Relaxed structures from a DFT study of the etch step (*Ge)(*GeH)2GeH + H2(g) → (*Ge)(*GeH)GeH2 + *GeH2 (H2 breaking the Ge-Ge chain bond) on Ge(110), with one H on each top Ge atom

They can include metastable forms, forms that only their symmetry keeps from distorting, and reference structures, such as a clean host or a free molecule. Many lattices were held, and may come from another functional. Learned potentials proposed many of the starting structures, and made any amorphous part.

A slab (60 Ge and 24 H atoms), relaxed in r2SCAN+rVV10 with the first 24 atoms held:
84
Lattice="11.9997 0 0 0 11.3135 0 0 0 25" pbc="T T F"
H 2 0.518 6
H 6 0.518 6
H 10 0.518 6
H 0 3.724 6
H 4 3.724 6
H 8 3.724 6
H 2 6.175 6
H 6 6.175 6
H 10 6.175 6
H 0 9.381 6
H 4 9.381 6
H 8 9.381 6
Ge 2 1.414 7.253
Ge 6 1.414 7.253
Ge 10 1.414 7.253
Ge 0 2.828 7.253
Ge 4 2.828 7.253
Ge 8 2.828 7.253
Ge 2 7.071 7.253
Ge 6 7.071 7.253
Ge 10 7.071 7.253
Ge 0 8.485 7.253
Ge 4 8.485 7.253
Ge 8 8.485 7.253
Ge 2 0 9.237
Ge 6 0 9.237
Ge 10 0 9.238
Ge 0.001 4.242 9.24
Ge 4.001 4.242 9.239
Ge 8.001 4.242 9.239
Ge 2.001 5.657 9.237
Ge 6.002 5.657 9.238
Ge 10.001 5.656 9.238
Ge 0 9.9 9.239
Ge 4 9.9 9.239
Ge 8.001 9.9 9.239
Ge 2.001 1.412 11.236
Ge 6.001 1.41 11.236
Ge 10.001 1.411 11.237
Ge 0.001 2.83 11.239
Ge 4.002 2.829 11.237
Ge 8.002 2.829 11.237
Ge 2.001 7.07 11.235
Ge 6.002 7.07 11.236
Ge 10.002 7.069 11.236
Ge 0.002 8.488 11.238
Ge 4.003 8.487 11.238
Ge 8.003 8.487 11.24
Ge 1.999 0 13.234
Ge 10 0 13.237
Ge 0 4.241 13.238
Ge 4 4.243 13.234
Ge 7.999 4.242 13.234
Ge 2 5.657 13.233
Ge 6.001 5.659 13.235
Ge 10 5.656 13.234
Ge -0.001 9.897 13.24
Ge 3.999 9.898 13.238
Ge 8 9.898 13.24
Ge 5.999 11.312 13.234
Ge 2.003 1.431 15.21
Ge 6 1.428 15.207
Ge 9.996 1.432 15.212
Ge 0 2.814 15.217
Ge 4.004 2.815 15.206
Ge 7.996 2.816 15.208
Ge 1.999 7.082 15.213
Ge 5.998 7.083 15.216
Ge 9.998 7.082 15.213
Ge 3.999 8.47 15.217
Ge 7.999 8.469 15.219
Ge 11.998 8.468 15.218
H 2.007 0.526 16.468
H 6 0.529 16.46
H 9.991 0.527 16.47
H 0.002 3.719 16.474
H 4.007 3.712 16.461
H 7.991 3.715 16.462
H 1.998 6.174 16.468
H 5.998 6.174 16.471
H 9.998 6.174 16.469
H 3.996 9.374 16.475
H 7.998 9.373 16.477
H 11.997 9.371 16.476

A slab (60 Ge and 26 H atoms), relaxed in r2SCAN+rVV10 with the first 24 atoms held:
86
Lattice="11.9997 0 0 0 11.3135 0 0 0 25" pbc="T T F"
H 2 0.518 6
H 6 0.518 6
H 10 0.518 6
H 0 3.724 6
H 4 3.724 6
H 8 3.724 6
H 2 6.175 6
H 6 6.175 6
H 10 6.175 6
H 0 9.381 6
H 4 9.381 6
H 8 9.381 6
Ge 2 1.414 7.253
Ge 6 1.414 7.253
Ge 10 1.414 7.253
Ge 0 2.828 7.253
Ge 4 2.828 7.253
Ge 8 2.828 7.253
Ge 2 7.071 7.253
Ge 6 7.071 7.253
Ge 10 7.071 7.253
Ge 0 8.485 7.253
Ge 4 8.485 7.253
Ge 8 8.485 7.253
Ge 2 0.001 9.239
Ge 6 0 9.238
Ge 10 0.001 9.237
Ge 0.002 4.243 9.239
Ge 4.002 4.241 9.241
Ge 8.002 4.245 9.237
Ge 2.003 5.657 9.238
Ge 6.001 5.657 9.238
Ge 10.002 5.658 9.239
Ge 0 9.901 9.238
Ge 3.999 9.9 9.238
Ge 8 9.9 9.238
Ge 2.004 1.412 11.238
Ge 6.004 1.414 11.233
Ge 10.004 1.414 11.234
Ge 0.006 2.832 11.239
Ge 4.003 2.831 11.24
Ge 8.005 2.832 11.235
Ge 2.003 7.07 11.236
Ge 6.002 7.07 11.235
Ge 10.004 7.071 11.237
Ge 0.005 8.49 11.237
Ge 4.003 8.489 11.238
Ge 8.002 8.488 11.236
Ge 1.999 0.005 13.239
Ge 5.996 0.005 13.232
Ge 9.996 0.004 13.233
Ge 3.997 4.243 13.238
Ge 7.996 4.243 13.233
Ge 11.996 4.243 13.238
Ge 1.997 5.658 13.236
Ge 5.997 5.658 13.233
Ge 9.997 5.659 13.234
Ge 3.998 9.901 13.237
Ge 7.996 9.903 13.234
Ge 11.998 9.903 13.236
Ge 1.997 1.434 15.218
Ge 5.995 1.431 15.21
Ge 9.989 1.432 15.212
Ge 3.998 2.818 15.214
Ge 7.991 2.818 15.21
Ge 11.992 2.816 15.218
Ge 1.997 7.086 15.214
Ge 5.999 7.084 15.213
Ge 9.996 7.088 15.211
Ge 3.998 8.471 15.214
Ge 7.996 8.475 15.212
Ge 11.997 8.474 15.212
H 2 0.527 16.474
H 5.997 0.52 16.455
H 9.986 0.524 16.468
H 3.999 3.721 16.464
H 7.992 3.722 16.46
H 11.991 3.721 16.475
H 1.995 6.18 16.471
H 5.999 6.177 16.469
H 9.996 6.182 16.468
H 3.999 9.375 16.473
H 7.995 9.377 16.471
H 11.997 9.376 16.472
H 6.028 2.231 18.551
H 5.905 2.94 18.741

A slab (60 Ge and 26 H atoms), relaxed in r2SCAN+rVV10 with the first 24 atoms held:
86
Lattice="11.9997 0 0 0 11.3135 0 0 0 25" pbc="T T F"
H 2 0.518 6
H 6 0.518 6
H 10 0.518 6
H 0 3.724 6
H 4 3.724 6
H 8 3.724 6
H 2 6.175 6
H 6 6.175 6
H 10 6.175 6
H 0 9.381 6
H 4 9.381 6
H 8 9.381 6
Ge 2 1.414 7.253
Ge 6 1.414 7.253
Ge 10 1.414 7.253
Ge 0 2.828 7.253
Ge 4 2.828 7.253
Ge 8 2.828 7.253
Ge 2 7.071 7.253
Ge 6 7.071 7.253
Ge 10 7.071 7.253
Ge 0 8.485 7.253
Ge 4 8.485 7.253
Ge 8 8.485 7.253
Ge 6 0.004 9.249
Ge 9.997 0.006 9.237
Ge 0.009 4.236 9.237
Ge 4.005 4.238 9.248
Ge 8.003 4.244 9.241
Ge 10.013 5.649 9.233
Ge 2.003 5.657 9.237
Ge 6.002 5.654 9.234
Ge 4.003 9.903 9.236
Ge 8.004 9.899 9.238
Ge 11.992 9.905 9.236
Ge 2 11.312 9.24
Ge 2.007 1.408 11.24
Ge 10.001 1.415 11.236
Ge 0.009 2.826 11.237
Ge 8.002 2.83 11.241
Ge 10.017 7.04 11.24
Ge 1.983 7.103 11.209
Ge 6.008 7.071 11.223
Ge 4.003 8.487 11.228
Ge 8.027 8.456 11.212
Ge 11.991 8.514 11.244
Ge 6.009 1.409 11.261
Ge 4.002 2.826 11.257
Ge 9.992 0.01 13.237
Ge 0.018 4.232 13.234
Ge 3.972 4.304 13.209
Ge 9.996 5.608 13.236
Ge 1.976 5.715 13.204
Ge 5.992 5.67 13.223
Ge 8.036 9.837 13.212
Ge 0.011 9.943 13.241
Ge 4.017 9.883 13.233
Ge 6.039 11.248 13.219
Ge 2.046 0.022 13.256
Ge 7.962 4.217 13.254
Ge 2.048 1.454 15.244
Ge 10.003 1.453 15.207
Ge 0.014 2.793 15.207
Ge 7.97 2.79 15.242
Ge 10.03 7.042 15.194
Ge 1.977 7.138 15.2
Ge 5.998 7.069 15.214
Ge 8.029 8.407 15.204
Ge 4.009 8.474 15.22
Ge 11.977 8.504 15.198
Ge 6.425 0.921 15.403
Ge 3.603 3.317 15.393
H 2.751 4.367 16.121
H 7.285 11.181 16.117
H 4.877 3.197 16.226
H 5.16 1.036 16.251
H 10.005 0.539 16.458
H 2.078 0.565 16.51
H 0.003 3.709 16.456
H 7.935 3.676 16.501
H 5.984 6.146 16.459
H 10.061 6.157 16.464
H 1.924 6.272 16.478
H 8.078 9.267 16.487
H 4.022 9.392 16.468
H 11.943 9.388 16.47

A slab (60 Ge and 26 H atoms), relaxed in r2SCAN+rVV10 with the first 24 atoms held:
86
Lattice="11.9997 0 0 0 11.3135 0 0 0 25" pbc="T T F"
H 2 0.518 6
H 6 0.518 6
H 10 0.518 6
H 0 3.724 6
H 4 3.724 6
H 8 3.724 6
H 2 6.175 6
H 6 6.175 6
H 10 6.175 6
H 0 9.381 6
H 4 9.381 6
H 8 9.381 6
Ge 2 1.414 7.253
Ge 6 1.414 7.253
Ge 10 1.414 7.253
Ge 0 2.828 7.253
Ge 4 2.828 7.253
Ge 8 2.828 7.253
Ge 2 7.071 7.253
Ge 6 7.071 7.253
Ge 10 7.071 7.253
Ge 0 8.485 7.253
Ge 4 8.485 7.253
Ge 8 8.485 7.253
Ge 6 -0.001 9.237
Ge 3.997 4.241 9.24
Ge 7.997 4.241 9.24
Ge 11.997 4.242 9.241
Ge 1.997 5.657 9.238
Ge 5.997 5.656 9.237
Ge 9.997 5.657 9.238
Ge 3.999 9.899 9.239
Ge 7.999 9.898 9.241
Ge 11.998 9.898 9.24
Ge 1.998 11.311 9.236
Ge 9.998 11.312 9.237
Ge 1.997 1.409 11.234
Ge 5.998 1.41 11.236
Ge 9.997 1.41 11.235
Ge 3.997 2.826 11.236
Ge 7.997 2.827 11.236
Ge 11.997 2.828 11.239
Ge 1.997 7.069 11.236
Ge 5.997 7.068 11.236
Ge 9.996 7.068 11.237
Ge 3.997 8.487 11.239
Ge 7.996 8.488 11.243
Ge 11.996 8.487 11.24
Ge 2.001 0.001 13.235
Ge 6 0.001 13.237
Ge 10 0.002 13.236
Ge 0.001 4.238 13.239
Ge 3.998 4.237 13.232
Ge 7.997 4.239 13.232
Ge 2 5.655 13.233
Ge 5.997 5.653 13.231
Ge 10 5.652 13.233
Ge 0 9.9 13.238
Ge 4 9.899 13.238
Ge 8.001 9.899 13.244
Ge 2.004 1.429 15.213
Ge 5.997 1.429 15.212
Ge 9.999 1.431 15.213
Ge 0.003 2.814 15.22
Ge 4.001 2.816 15.209
Ge 7.997 2.813 15.205
Ge 2 7.082 15.212
Ge 5.998 7.078 15.211
Ge 10.001 7.079 15.212
Ge 0 8.469 15.214
Ge 4 8.468 15.215
Ge 8 8.463 15.218
H 2.01 0.523 16.47
H 5.999 0.527 16.463
H 9.992 0.526 16.471
H 0.003 3.72 16.477
H 3.996 3.723 16.456
H 8.003 3.721 16.453
H 2 6.175 16.468
H 5.998 6.169 16.466
H 10.004 6.173 16.468
H 0 9.371 16.474
H 4.002 9.37 16.475
H 8 9.363 16.479
H 6.362 3.014 18.393
H 5.733 2.957 18.789

A slab (60 Ge and 26 H atoms), relaxed in r2SCAN+rVV10 with the first 24 atoms held:
86
Lattice="11.9997 0 0 0 11.3135 0 0 0 25" pbc="T T F"
H 2 0.518 6
H 6 0.518 6
H 10 0.518 6
H 0 3.724 6
H 4 3.724 6
H 8 3.724 6
H 2 6.175 6
H 6 6.175 6
H 10 6.175 6
H 0 9.381 6
H 4 9.381 6
H 8 9.381 6
Ge 2 1.414 7.253
Ge 6 1.414 7.253
Ge 10 1.414 7.253
Ge 0 2.828 7.253
Ge 4 2.828 7.253
Ge 8 2.828 7.253
Ge 2 7.071 7.253
Ge 6 7.071 7.253
Ge 10 7.071 7.253
Ge 0 8.485 7.253
Ge 4 8.485 7.253
Ge 8 8.485 7.253
Ge 2.003 0 9.237
Ge 6.004 -0.001 9.237
Ge 10.003 0.001 9.238
Ge 0.003 4.243 9.239
Ge 4.002 4.244 9.237
Ge 8.003 4.242 9.239
Ge 2.002 5.658 9.238
Ge 6.003 5.657 9.238
Ge 10.003 5.657 9.238
Ge 0.002 9.9 9.239
Ge 4.002 9.9 9.239
Ge 8.004 9.898 9.24
Ge 2.006 1.411 11.236
Ge 6.007 1.411 11.235
Ge 10.007 1.412 11.238
Ge 0.007 2.831 11.239
Ge 4.007 2.83 11.234
Ge 8.007 2.83 11.238
Ge 2.007 7.07 11.236
Ge 6.008 7.07 11.235
Ge 10.009 7.069 11.236
Ge 0.008 8.49 11.239
Ge 4.008 8.488 11.238
Ge 8.009 8.487 11.239
Ge 2.008 0.001 13.236
Ge 10.004 0 13.237
Ge 0.004 4.24 13.24
Ge 4.006 4.242 13.231
Ge 8.004 4.243 13.235
Ge 2.004 5.655 13.233
Ge 6.004 5.66 13.234
Ge 10.005 5.657 13.235
Ge 0.006 9.901 13.239
Ge 4.007 9.895 13.24
Ge 8.005 9.896 13.239
Ge 6.006 11.312 13.233
Ge 2.012 1.431 15.212
Ge 6.009 1.427 15.207
Ge 10.002 1.43 15.214
Ge 0.006 2.811 15.219
Ge 4.013 2.815 15.204
Ge 8.003 2.816 15.209
Ge 2 7.08 15.212
Ge 6.002 7.082 15.218
Ge 10.001 7.084 15.213
Ge 0.001 8.47 15.216
Ge 4 8.465 15.218
Ge 8.001 8.47 15.218
H 2.017 0.526 16.47
H 6.006 0.528 16.461
H 9.994 0.524 16.471
H 0.004 3.716 16.476
H 4.016 3.714 16.458
H 7.998 3.715 16.463
H 1.998 6.172 16.468
H 6.003 6.165 16.466
H 10 6.177 16.469
H 0.002 9.372 16.476
H 3.991 9.376 16.471
H 8.005 9.378 16.473
H 5.642 8.634 18.554
H 6.211 8.167 18.669

A slab (60 Ge and 26 H atoms), relaxed in r2SCAN+rVV10 with the first 24 atoms held:
86
Lattice="11.9997 0 0 0 11.3135 0 0 0 25" pbc="T T F"
H 2 0.518 6
H 6 0.518 6
H 10 0.518 6
H 0 3.724 6
H 4 3.724 6
H 8 3.724 6
H 2 6.175 6
H 6 6.175 6
H 10 6.175 6
H 0 9.381 6
H 4 9.381 6
H 8 9.381 6
Ge 2 1.414 7.253
Ge 6 1.414 7.253
Ge 10 1.414 7.253
Ge 0 2.828 7.253
Ge 4 2.828 7.253
Ge 8 2.828 7.253
Ge 2 7.071 7.253
Ge 6 7.071 7.253
Ge 10 7.071 7.253
Ge 0 8.485 7.253
Ge 4 8.485 7.253
Ge 8 8.485 7.253
Ge 2.005 0.005 9.235
Ge 6.003 0.004 9.249
Ge 10 -0.001 9.241
Ge 3.999 4.241 9.242
Ge 7.998 4.236 9.25
Ge 11.996 4.236 9.236
Ge 1.992 5.649 9.232
Ge 6 5.651 9.233
Ge 10.001 5.656 9.236
Ge 0.008 9.906 9.235
Ge 3.999 9.898 9.237
Ge 8 9.901 9.236
Ge 2.004 1.412 11.235
Ge 9.999 1.41 11.241
Ge 4.002 2.828 11.241
Ge 11.997 2.826 11.237
Ge 1.989 7.039 11.241
Ge 5.998 7.068 11.223
Ge 10.022 7.099 11.211
Ge 0.014 8.51 11.24
Ge 3.978 8.454 11.211
Ge 8.003 8.484 11.225
Ge 5.997 1.411 11.262
Ge 8.004 2.827 11.26
Ge 2.013 0.008 13.234
Ge 11.987 4.23 13.237
Ge 8.033 4.304 13.214
Ge 2.007 5.607 13.238
Ge 6.012 5.669 13.225
Ge 10.03 5.714 13.208
Ge 3.97 9.839 13.208
Ge 7.988 9.884 13.226
Ge 11.996 9.94 13.236
Ge 5.967 11.248 13.217
Ge 9.962 0.019 13.254
Ge 4.041 4.217 13.253
Ge 2.004 1.45 15.205
Ge 9.957 1.451 15.244
Ge 4.035 2.786 15.238
Ge 11.992 2.789 15.208
Ge 1.973 7.043 15.196
Ge 6.005 7.075 15.212
Ge 10.025 7.142 15.2
Ge 3.973 8.409 15.2
Ge 0.026 8.506 15.196
Ge 7.993 8.478 15.213
Ge 5.584 0.921 15.401
Ge 8.406 3.317 15.398
H 9.264 4.368 16.12
H 4.732 11.182 16.125
H 6.853 1.045 16.241
H 7.139 3.2 16.241
H 2.002 0.535 16.456
H 9.923 0.561 16.51
H 0.002 3.702 16.459
H 4.068 3.669 16.501
H 1.944 6.159 16.468
H 6.02 6.154 16.459
H 10.074 6.279 16.481
H 3.925 9.272 16.482
H 0.06 9.39 16.467
H 7.979 9.396 16.461
